Relaxed structures from a DFT study of Si on Rh's site at the 1/2⟨110⟩ edge dislocation in Rh (Fm-3m)

They can include metastable forms and reference structures, such as a clean host or a free molecule. Learned potentials proposed many of the starting structures, and made any amorphous part.

The defect in the perfect supercell (Rh287Si), relaxed in PBEsol with the first 48 atoms held:
288
Lattice="21.3903 0 0 10.6951 19.6482 0 0 0 9.2623" pbc="T T T"
Rh 5.348 6.549 0
Rh 8.021 6.549 0
Rh 10.695 6.549 0
Rh 13.369 6.549 0
Rh 9.358 2.183 0.772
Rh 17.38 8.733 0.772
Rh 20.053 8.733 0.772
Rh 22.727 8.733 0.772
Rh 20.053 15.282 0.772
Rh 8.021 4.366 1.544
Rh 10.695 4.366 1.544
Rh 18.717 10.916 1.544
Rh 21.39 10.916 1.544
Rh 9.358 0 2.316
Rh 6.685 6.549 2.316
Rh 9.358 6.549 2.316
Rh 12.032 6.549 2.316
Rh 20.053 13.099 2.316
Rh 16.043 8.733 3.087
Rh 18.717 8.733 3.087
Rh 21.39 8.733 3.087
Rh 24.064 8.733 3.087
Rh 9.358 4.366 3.859
Rh 20.053 10.916 3.859
Rh 5.348 6.549 4.631
Rh 8.021 6.549 4.631
Rh 10.695 6.549 4.631
Rh 13.369 6.549 4.631
Rh 9.358 2.183 5.403
Rh 17.38 8.733 5.403
Rh 20.053 8.733 5.403
Rh 22.727 8.733 5.403
Rh 20.053 15.282 5.403
Rh 8.021 4.366 6.175
Rh 10.695 4.366 6.175
Rh 18.717 10.916 6.175
Rh 21.39 10.916 6.175
Rh 9.358 0 6.947
Rh 6.685 6.549 6.947
Rh 9.358 6.549 6.947
Rh 12.032 6.549 6.947
Rh 20.053 13.099 6.947
Rh 16.043 8.733 7.719
Rh 18.717 8.733 7.719
Rh 21.39 8.733 7.719
Rh 24.064 8.733 7.719
Rh 9.358 4.366 8.49
Rh 20.053 10.916 8.49
Rh 5.347 0.001 0.001
Rh 8.021 -0.001 0
Rh 10.695 -0.001 0
Rh 13.369 0.002 0.001
Rh 16.046 -0.001 0.003
Rh 16.043 6.549 0.001
Rh 18.717 6.549 0.001
Rh 21.39 6.55 0.001
Rh 24.064 6.549 0.001
Rh 8.024 13.1 0
Rh 10.692 13.101 0
Rh 16.042 13.099 0
Rh 18.716 13.099 0
Rh 21.39 13.099 0
Rh 24.064 13.099 0
Rh 13.366 19.646 0.003
Rh 1.339 2.187 0.773
Rh 4.012 2.183 0.773
Rh 6.684 2.183 0.773
Rh 12.032 2.183 0.772
Rh 14.705 2.183 0.773
Rh 17.379 2.186 0.772
Rh 20.054 2.182 0.769
Rh 6.684 8.732 0.772
Rh 9.358 8.732 0.771
Rh 12.032 8.732 0.772
Rh 14.706 8.731 0.772
Rh 25.401 8.732 0.772
Rh 9.357 15.299 0.761
Rh 12.032 15.281 0.772
Rh 14.703 15.284 0.771
Rh 17.379 15.282 0.772
Rh 22.727 15.282 0.772
Rh 25.404 15.285 0.77
Rh 28.076 15.282 0.773
Rh 2.671 4.362 1.543
Rh 5.347 4.366 1.544
Rh 13.369 4.366 1.544
Rh 16.046 4.361 1.543
Rh 18.718 4.367 1.545
Rh 21.39 4.367 1.545
Rh 8.021 10.914 1.543
Rh 10.696 10.915 1.544
Rh 13.369 10.916 1.543
Rh 16.043 10.916 1.544
Rh 24.064 10.915 1.544
Rh 26.738 10.916 1.543
Rh 10.683 17.465 1.525
Rh 13.362 17.467 1.548
Rh 16.043 17.465 1.547
Rh 18.716 17.465 1.544
Rh 21.39 17.465 1.544
Rh 24.064 17.465 1.547
Rh 26.743 17.468 1.548
Rh 29.423 17.465 1.525
Rh 1.337 -0.001 2.313
Rh 4.009 -0.001 2.315
Rh 6.684 0 2.316
Rh 12.032 0 2.316
Rh 14.708 0 2.314
Rh 17.38 0 2.313
Rh 20.053 -0.001 2.319
Rh 4.01 6.548 2.316
Rh 14.708 6.547 2.316
Rh 17.38 6.549 2.316
Rh 20.054 6.547 2.319
Rh 22.727 6.549 2.316
Rh 9.358 13.097 2.319
Rh 12.03 13.101 2.316
Rh 14.705 13.099 2.315
Rh 17.379 13.099 2.316
Rh 22.727 13.099 2.316
Rh 25.402 13.1 2.315
Rh 28.077 13.101 2.316
Rh 2.675 2.182 3.09
Rh 5.348 2.182 3.088
Rh 8.021 2.183 3.088
Rh 10.695 2.183 3.088
Rh 13.369 2.183 3.088
Rh 16.042 2.182 3.09
Rh 18.716 2.182 3.084
Rh 21.391 2.182 3.084
Rh 5.348 8.733 3.088
Rh 8.021 8.733 3.087
Rh 10.695 8.733 3.087
Rh 13.369 8.733 3.088
Rh 10.694 15.286 3.09
Rh 13.367 15.283 3.087
Rh 16.042 15.282 3.088
Rh 18.716 15.282 3.087
Rh 21.39 15.281 3.088
Rh 24.064 15.282 3.087
Rh 26.74 15.284 3.087
Rh 29.414 15.286 3.09
Rh 4.01 4.366 3.86
Rh 6.684 4.366 3.86
Rh 12.032 4.366 3.86
Rh 14.706 4.366 3.86
Rh 17.38 4.366 3.861
Rh 20.054 4.361 3.864
Rh 22.728 4.366 3.861
Rh 6.684 10.916 3.859
Rh 9.358 10.921 3.856
Rh 12.032 10.916 3.859
Rh 14.706 10.916 3.859
Rh 17.38 10.916 3.859
Rh 22.727 10.916 3.859
Rh 25.401 10.917 3.86
Rh 12.036 17.465 3.861
Rh 14.709 17.465 3.86
Rh 17.38 17.465 3.86
Rh 20.053 17.465 3.86
Rh 22.726 17.465 3.86
Rh 25.398 17.465 3.86
Rh 28.071 17.465 3.859
Rh 30.749 17.465 3.86
Rh 2.672 -0.002 4.633
Rh 5.347 0 4.633
Rh 8.021 0.001 4.632
Rh 10.695 0 4.632
Rh 13.369 0 4.632
Rh 16.045 -0.001 4.633
Rh 16.043 6.549 4.631
Rh 18.717 6.549 4.632
Rh 21.39 6.549 4.632
Rh 24.064 6.549 4.632
Rh 8.02 13.101 4.636
Rh 10.696 13.1 4.636
Rh 13.369 13.1 4.63
Rh 16.043 13.099 4.631
Rh 18.716 13.099 4.631
Rh 21.39 13.099 4.631
Rh 24.064 13.1 4.631
Rh 26.737 13.1 4.63
Rh 10.693 19.644 4.63
Rh 29.414 19.644 4.631
Rh 1.334 2.181 5.404
Rh 4.01 2.183 5.405
Rh 6.684 2.183 5.404
Rh 12.032 2.183 5.404
Rh 14.706 2.183 5.404
Rh 17.382 2.181 5.404
Rh 20.054 2.185 5.401
Rh 6.684 8.733 5.403
Rh 9.358 8.735 5.401
Rh 12.031 8.732 5.403
Rh 14.704 8.735 5.403
Rh 25.402 8.735 5.403
Rh 9.358 15.283 5.402
Rh 12.032 15.282 5.408
Rh 14.704 15.282 5.405
Rh 17.38 15.282 5.404
Rh 22.727 15.282 5.404
Rh 25.403 15.283 5.405
Rh 28.075 15.283 5.407
Rh 2.673 4.366 6.176
Rh 5.347 4.367 6.175
Rh 13.369 4.367 6.175
Rh 16.043 4.366 6.176
Rh 18.716 4.367 6.176
Rh 21.391 4.368 6.176
Rh 8.022 10.915 6.175
Rh 10.694 10.915 6.175
Rh 13.366 10.921 6.177
Rh 16.043 10.916 6.175
Rh 24.064 10.916 6.175
Rh 26.741 10.921 6.177
Rh 10.685 17.465 6.194
Rh 13.364 17.462 6.172
Rh 16.043 17.465 6.173
Rh 18.717 17.465 6.175
Rh 21.39 17.465 6.176
Rh 24.064 17.465 6.173
Rh 26.745 17.463 6.173
Rh 29.424 17.465 6.196
Rh 1.336 0 6.948
Rh 6.685 0 6.947
Rh 12.032 0 6.947
Rh 17.381 0.001 6.948
Rh 20.054 6.55 6.948
Rh 4.011 6.55 6.947
Rh 14.705 6.551 6.947
Rh 17.38 6.55 6.947
Rh 22.727 6.55 6.947
Rh 12.033 13.096 6.947
Rh 14.707 13.099 6.947
Rh 17.38 13.099 6.947
Rh 22.727 13.099 6.947
Rh 25.399 13.099 6.947
Rh 28.073 13.095 6.947
Rh 14.703 19.646 6.95
Rh 25.404 19.646 6.949
Rh 9.358 13.101 6.95
Rh 30.749 19.631 6.959
Rh 2.671 2.182 7.721
Rh 5.347 2.183 7.719
Rh 8.021 2.183 7.719
Rh 10.695 2.183 7.719
Rh 13.37 2.183 7.719
Rh 16.046 2.182 7.721
Rh 18.72 2.181 7.72
Rh 21.388 2.182 7.72
Rh 5.348 8.733 7.718
Rh 8.022 8.733 7.718
Rh 10.694 8.732 7.718
Rh 13.368 8.733 7.718
Rh 10.685 15.299 7.726
Rh 13.366 15.284 7.718
Rh 16.043 15.28 7.719
Rh 18.716 15.283 7.719
Rh 21.39 15.283 7.719
Rh 24.064 15.281 7.719
Rh 26.741 15.284 7.717
Rh 29.422 15.297 7.725
Rh 4.011 4.366 8.49
Rh 6.684 4.366 8.49
Rh 12.032 4.366 8.491
Rh 14.706 4.367 8.49
Rh 17.381 4.368 8.49
Rh 20.053 4.363 8.491
Rh 22.727 4.368 8.49
Rh 6.685 10.915 8.492
Rh 9.358 10.919 8.491
Rh 12.031 10.914 8.492
Rh 14.706 10.915 8.492
Rh 17.379 10.916 8.491
Rh 22.727 10.916 8.491
Rh 25.4 10.916 8.491
Rh 12.011 17.464 8.491
Rh 14.707 17.465 8.491
Rh 17.371 17.465 8.491
Rh 20.053 17.465 8.491
Rh 22.736 17.465 8.491
Rh 25.401 17.465 8.492
Rh 28.096 17.466 8.492
Si 30.75 17.464 8.492
Rh 13.366 13.1 9.261
Rh 26.74 13.101 9.261
Rh 10.685 19.634 9.257
Rh 29.423 19.631 9.257
